Relaxed structures from a DFT study of an O vacancy near the interface of amorphous Al2O3 on amorphous SiO2

They can include metastable forms and reference structures, such as a clean host or a free molecule. Learned potentials proposed many of the starting structures, and made any amorphous part.

A periodic cell (Al104O295Si70), relaxed in HSE06:
469
Lattice="11 11 0 -11 11 0 0 0 24.3453" pbc="T T T"
Al 2.404 8.373 0.053
Al -5.637 11.997 0.132
Al 5.307 12.008 0.123
Al 2.373 19.396 0.056
Al 2.499 2.9 0.157
O 2.865 6.335 0.208
Al 2.403 13.91 0.194
O 2.859 17.335 0.217
Si -3.878 7.408 0.265
Si 7.128 7.394 0.258
O 1.042 1.948 0.383
Si -2.121 5.14 0.423
O -6.824 8.701 0.364
O 4.207 8.678 0.365
Si -2.128 16.103 0.444
O 0.958 12.927 0.462
O 3.994 13.133 0.52
O -6.916 13.161 0.516
O -8.633 10.284 0.608
O 2.414 10.264 0.604
Al -5.039 15.826 0.618
Al 5.973 15.808 0.594
Al -10.132 11.21 0.765
Al 0.937 11.181 0.791
Al -0.492 2.796 0.861
Al -0.665 13.665 1.012
O -3.374 4.348 1.149
O -4.945 6.536 1.183
O 6.05 6.548 1.188
Al -1.15 7.739 1.24
O 9.432 12.527 1.196
O -3.4 15.357 1.182
Al -1.155 18.734 1.235
O -2.901 8.297 1.253
O 8.087 8.283 1.261
Al -7.171 10.017 1.609
Al 3.864 9.972 1.631
O -1.435 17.005 1.638
O -1.461 6.019 1.651
O 1.879 7.985 1.708
O -5.857 11.191 1.736
O 5.131 11.196 1.736
O 1.858 18.987 1.707
O 2.63 3.685 1.78
O 2.611 14.7 1.801
Al 2.381 6.301 1.95
Al 2.378 17.307 1.954
O -5.598 15.12 2.109
O 5.419 15.075 2.074
Al -6.838 13.935 2.199
Al 4.141 13.929 2.183
O -0.086 3.53 2.412
O 0.635 10.843 2.528
O -10.385 10.856 2.514
Al -2.431 12.344 2.477
O -0.091 14.532 2.455
O -0.469 8.505 2.603
Al 8.5 12.26 2.584
O -0.489 19.516 2.599
O -3.459 10.873 2.713
Al -3.569 9.125 2.82
Al 7.402 9.09 2.833
O 7.485 10.831 2.785
Al -5.563 6.79 2.921
Al 5.425 6.78 2.929
O -5.172 8.472 2.941
O 5.785 8.472 2.942
Al 1.266 9.165 2.894
Al 1.253 20.184 2.879
Al -3.885 4.101 3
Al -0.693 5.128 2.999
O 1.181 5.522 2.954
Al -3.888 15.114 3.021
Al -0.685 16.137 3.012
O 1.189 16.532 2.982
O -3.91 13.281 3.099
O 7.08 13.263 3.11
Al 1.511 3.677 3.21
O 3.681 6.431 3.197
O -7.929 9.872 3.181
O 3.075 9.854 3.193
Al -5.035 11.861 3.246
Al 1.502 14.678 3.238
O 3.691 17.438 3.189
Al 5.917 11.86 3.261
O -6.583 12.974 3.64
O 4.403 12.98 3.637
O -2.256 4.372 3.692
O -2.258 15.39 3.703
Al 0.32 0.869 3.927
O 1.652 1.993 3.912
O -4.647 5.607 3.919
Al 0.321 11.859 3.941
O 1.651 12.986 3.926
O -4.64 16.625 3.938
O -1.399 12.339 3.968
O 9.6 12.35 3.976
O -2.604 8.414 4.084
O 8.376 8.389 4.091
O -0.847 6.259 4.322
Al -0.807 7.986 4.338
O -0.849 17.27 4.329
Al -0.812 18.995 4.334
O 2.767 4.063 4.438
O 0.976 8.535 4.53
O 2.764 15.062 4.456
O 0.971 19.55 4.517
Al -7.122 10.294 4.678
Al 3.862 10.281 4.699
O -5.426 10.829 4.664
O 5.545 10.832 4.685
Al 3.034 5.746 4.793
Al 3.029 16.751 4.78
Al -7.839 13.333 4.996
Al 3.156 13.33 5.003
Al -1.878 5.186 5.347
Al -1.591 2.381 5.406
O -0.137 3.342 5.398
Al -1.594 13.381 5.391
O -0.139 14.343 5.397
Al -1.876 16.192 5.355
O -10.748 10.892 5.457
O 0.25 10.879 5.466
O -7.436 8.812 5.613
O 3.558 8.8 5.632
O -7.997 11.531 5.604
O 2.993 11.525 5.616
O 4.409 5.706 5.831
Al -4.786 5.94 5.752
Al -3.111 8.215 5.792
Al 7.889 8.218 5.806
O 4.403 16.71 5.823
Al -4.78 16.944 5.769
O -3.011 6.388 5.991
Al 1.874 8.321 5.986
O -3.002 17.393 6.019
Al 1.879 19.333 5.965
O -2.624 3.647 6.068
O 1.999 6.581 6.135
O -4.897 7.733 6.15
O -3.023 10.039 6.112
O 7.975 10.043 6.11
O -2.623 14.648 6.069
O 1.998 17.593 6.122
O 6.104 7.733 6.163
O -1.17 8.332 6.184
Al -4.489 11.032 6.222
Al 6.504 11.031 6.228
O -1.168 19.35 6.179
Al -1.31 10.44 6.436
Al 9.694 10.433 6.436
Al -9.401 11.149 6.586
Al 1.593 11.142 6.599
O -4.436 12.667 6.609
O 6.564 12.667 6.608
O -0.71 5.485 6.727
O -1.494 12.245 6.725
O 9.507 12.24 6.729
O -7.472 13.96 6.692
O 3.53 13.955 6.697
O -0.704 16.485 6.729
Al -6.268 8.528 6.886
Al 4.732 8.524 6.902
Al -0.025 3.933 7.019
Al -0.027 14.929 7.019
O -4.899 15.59 7.019
O 6.095 15.591 7.01
Al -3.887 14.166 7.157
Al 7.107 14.169 7.154
Al 4.342 4.545 7.274
O -9.306 9.513 7.349
O -5.399 10 7.255
O 5.6 9.996 7.265
Al 4.337 15.549 7.267
O 1.689 9.507 7.364
Al -1.182 6.917 7.615
Al -1.188 17.913 7.615
O 1.271 1.455 7.697
O 1.544 4.23 7.678
O 1.266 12.456 7.701
O 1.544 15.233 7.673
Al 1.837 16.945 7.838
Al 1.842 5.938 7.857
Al 2.513 2.808 8.245
O -0.891 10.492 8.177
O 10.113 10.487 8.177
Al 2.512 13.811 8.246
Al -0.49 1.316 8.323
O 3.547 5.869 8.336
Al -0.493 12.319 8.324
O 3.539 16.873 8.328
O -0.873 3.112 8.368
O -0.873 14.113 8.371
O 0.464 6.962 8.46
O -2.237 8.123 8.517
O 3.998 8.75 8.53
O -7.001 8.751 8.517
O 0.461 17.965 8.456
O -2.245 19.123 8.51
O -2.287 5.704 8.746
O -2.284 16.704 8.752
Al -8.567 9.384 9.012
Al 2.433 9.382 9.024
Al -5.295 9.608 8.997
Al 5.704 9.608 9.006
O -3.638 14.303 8.957
O 7.358 14.305 8.953
O -6.742 14.618 8.979
O 4.254 14.626 8.979
Al -2.073 9.717 9.219
Al 8.926 9.716 9.216
Al -2.022 4.055 9.331
O -3.686 10.389 9.324
O 7.313 10.389 9.327
Al -2.02 15.055 9.336
Al -3.254 7.005 9.409
Al -3.254 18.005 9.41
O -4.779 7.917 9.616
O 6.22 7.917 9.621
O -5.95 11.111 9.72
O 5.049 11.113 9.723
Al -5.164 14.651 9.837
Al 5.833 14.654 9.836
O 1.934 2.722 9.936
O 1.934 13.722 9.937
O -8.576 10.856 9.967
O 2.422 10.857 9.974
Al 3.723 5.329 10.124
Al 3.719 16.331 10.116
O -0.17 1.034 10.164
O 1.757 5.448 10.158
Al 0.68 6.874 10.239
O -0.171 12.036 10.166
O 1.756 16.448 10.16
Al 0.681 17.875 10.234
O 1.897 8.203 10.307
O 1.897 19.206 10.297
O -5.38 16.29 10.393
O 5.618 16.294 10.389
Al -4.339 11.639 10.517
Al 6.661 11.643 10.518
O -1.477 9.871 10.823
O 9.521 9.87 10.821
Al -9.425 12.235 10.809
Al 1.574 12.237 10.811
O -1.236 4.158 10.882
O -2.714 12.218 10.916
O 8.288 12.22 10.912
O -1.236 15.155 10.886
O -3.219 6.747 11.137
O 4.005 6.86 11.118
Al -6.983 10.824 11.11
Al 4.018 10.826 11.115
O -5.082 13.407 11.107
O 5.917 13.41 11.106
O -3.219 17.747 11.139
O 4.003 17.863 11.11
Al -5.143 6.969 11.211
Al 5.86 6.968 11.218
O -0.679 7.252 11.182
Si -1.352 11.415 11.191
Si 9.648 11.415 11.188
O -0.679 18.25 11.178
Al 1.526 3.954 11.269
Al 1.526 14.955 11.268
Si 2.935 7.973 11.617
Si 2.932 18.974 11.609
O 3.325 4.15 11.68
O 3.325 15.151 11.68
O -7.312 9.313 11.865
O 3.692 9.313 11.867
O -5.202 10.921 11.944
O 5.8 10.924 11.946
Si -1.945 7.071 12.144
O -7.928 11.966 12.073
O 3.073 11.967 12.079
Si -1.942 18.072 12.143
O 0.938 2.364 12.183
O -3.414 3.982 12.241
O 0.939 13.365 12.184
O -3.413 14.98 12.247
Si -1.833 4.287 12.38
Si -1.832 15.287 12.383
O 0.912 4.955 12.591
Si -4.567 13.958 12.603
Si 6.431 13.963 12.602
O 0.908 15.951 12.591
O -0.815 11.621 12.7
O 10.184 11.618 12.697
O 2.003 7.372 12.769
O -4.987 7.765 12.773
O 6.017 7.766 12.778
O 1.999 18.37 12.759
O -1.739 5.747 13.04
O -1.739 16.748 13.041
O -2.422 8.24 13.147
O -2.417 19.242 13.146
Si -0.221 2.002 13.298
Si 3.704 4.024 13.275
Si -0.218 13.006 13.3
O -5.693 14.862 13.332
O 5.307 14.867 13.332
Si 3.703 15.027 13.276
O -1.27 3.193 13.392
O -1.269 14.194 13.397
Si -4.912 11.242 13.502
Si 6.092 11.246 13.503
O -4.149 12.687 13.513
O 6.852 12.692 13.512
Si 1.646 5.979 13.56
Si 1.642 16.98 13.555
Si -7.762 12.102 13.704
Si 3.241 12.104 13.709
Si -3.923 8.407 13.786
Si 7.084 8.411 13.788
O 3.072 5.305 14.04
O -7.887 13.687 13.996
O 3.115 13.689 13.999
O 3.069 16.308 14.038
O -4.108 10.01 14.111
O 6.898 10.015 14.111
O -6.349 11.498 14.19
O 4.655 11.501 14.193
O -8.864 11.213 14.462
O 2.142 11.214 14.47
O 0.143 1.731 14.837
O 0.688 6.407 14.766
O 0.154 12.739 14.839
O 0.679 17.412 14.754
O -3.991 7.715 15.245
O 7.021 7.725 15.25
Si -9.941 11.645 15.591
Si 1.054 11.639 15.591
O 0.238 10.378 16.128
Si -0.01 6.531 16.196
Si -0.016 17.529 16.186
O 0.262 21.383 16.154
O -1.187 5.442 16.438
O -0.65 8.002 16.425
O -1.201 16.447 16.427
O -0.646 19.003 16.419
Si -4.142 7.836 16.838
Si 6.86 7.846 16.843
O 1.796 12.322 16.825
O -9.184 12.357 16.799
Si -0.309 9.348 17.243
Si -0.303 20.342 17.25
O 1.141 6.307 17.291
O -5.599 7.283 17.266
O 5.395 7.304 17.258
O -3.909 9.414 17.275
O 7.098 9.421 17.286
O 1.142 17.284 17.271
O -3.198 6.729 17.541
O -3.208 17.73 17.548
O -2.859 12.189 17.576
O 8.165 12.19 17.587
O 1.697 3.773 17.697
Si -2.159 5.521 17.739
O 1.683 14.748 17.693
Si -2.165 16.523 17.736
O -2.811 4.017 17.921
O -7.789 8.314 17.939
O 3.219 8.355 17.948
O -2.819 15.019 17.922
O -1.558 9.985 18.023
O 9.45 9.98 18.03
Si -3.042 10.587 18.04
Si 1.855 2.241 18.123
Si 7.97 10.591 18.053
Si 1.854 13.222 18.136
Si 1.854 5.267 18.273
O 3.411 5.713 18.291
Si -6.784 7.097 18.311
Si 4.217 7.129 18.312
Si 1.854 16.247 18.254
O 3.415 16.679 18.27
O 0.722 9.007 18.424
O 0.717 19.974 18.431
Si -2.995 13.525 18.558
Si 8.012 13.528 18.564
O -7.714 13.014 18.845
O 3.296 13.006 18.838
O -1.269 6.053 18.991
Si -8.796 8.99 18.996
Si 2.201 9.008 19.01
O -1.261 17.057 18.977
O 0.738 1.718 19.196
O -8.389 10.512 19.231
O 0.752 12.71 19.232
O -4.471 13.286 19.219
O 6.527 13.288 19.2
O 2.6 10.521 19.305
O -3.729 10.759 19.509
O 7.286 10.769 19.522
O 1.104 5.272 19.718
O 1.114 16.27 19.703
O -1.948 2.459 19.828
O -1.935 13.446 19.804
O -6.297 7.228 19.867
O 4.718 7.263 19.865
Si -7.688 11.785 19.899
Si 3.331 11.804 19.922
Si -4.677 11.936 20.112
Si 6.337 11.952 20.117
O -6.182 11.403 20.185
O 4.835 11.407 20.192
Si -0.346 5.755 20.286
Si -0.334 16.757 20.27
O 2.334 8.113 20.356
O 2.341 19.126 20.36
Si 0.783 1.397 20.8
Si 0.818 12.404 20.838
O -1.272 4.713 21.092
Si -7.347 7.501 21.079
Si 3.659 7.514 21.072
O -1.258 15.709 21.067
Si -1.428 3.141 21.216
O -8.631 12.212 21.171
O 2.412 12.277 21.196
Si -1.435 14.142 21.192
O -0.06 0.121 21.289
O -0.051 6.874 21.379
O 0.058 11.091 21.37
O -0.034 17.86 21.376
O 0.068 2.618 21.569
O -4.382 12.269 21.636
O 6.63 12.327 21.628
O 0.038 13.593 21.591
O 3.358 6.189 21.933
O 3.341 17.182 21.944
O -6.692 8.601 22.064
O 4.296 8.611 22.07
O -1.096 19.988 22.138
O -1.088 9.004 22.192
O -2.451 2.832 22.421
O -2.512 13.877 22.362
Si 10.088 10.526 22.549
Si -0.004 7.875 22.631
Si -0.862 10.536 22.595
Si -0.005 18.882 22.614
O -2.266 11.305 22.742
O 8.657 11.236 22.757
Si -3.3 12.532 22.777
Si 7.688 12.519 22.811
O 1.503 8.363 22.95
O 1.506 19.354 22.934
O 2.485 4.058 23.265
Si 3.417 5.357 23.313
O 2.444 15.06 23.29
Si 3.395 16.348 23.326
Si -5.955 9.14 23.36
Si 5.064 9.133 23.357
O -5.891 10.712 23.382
O 5.128 10.702 23.38
O 6.476 8.346 23.513
O -4.537 8.37 23.536
O -6.055 15.908 23.619
O 4.925 15.893 23.619
O -3.01 6.223 23.891
O -3.004 17.195 23.904
O -0.168 21.531 23.96
O -0.517 7.336 24.063
O -0.211 10.546 24.061
O -0.528 18.361 24.05
O -1.021 4.151 24.237
O -4.102 12.719 24.163
O 6.823 12.759 24.15
O -1.086 15.031 24.303
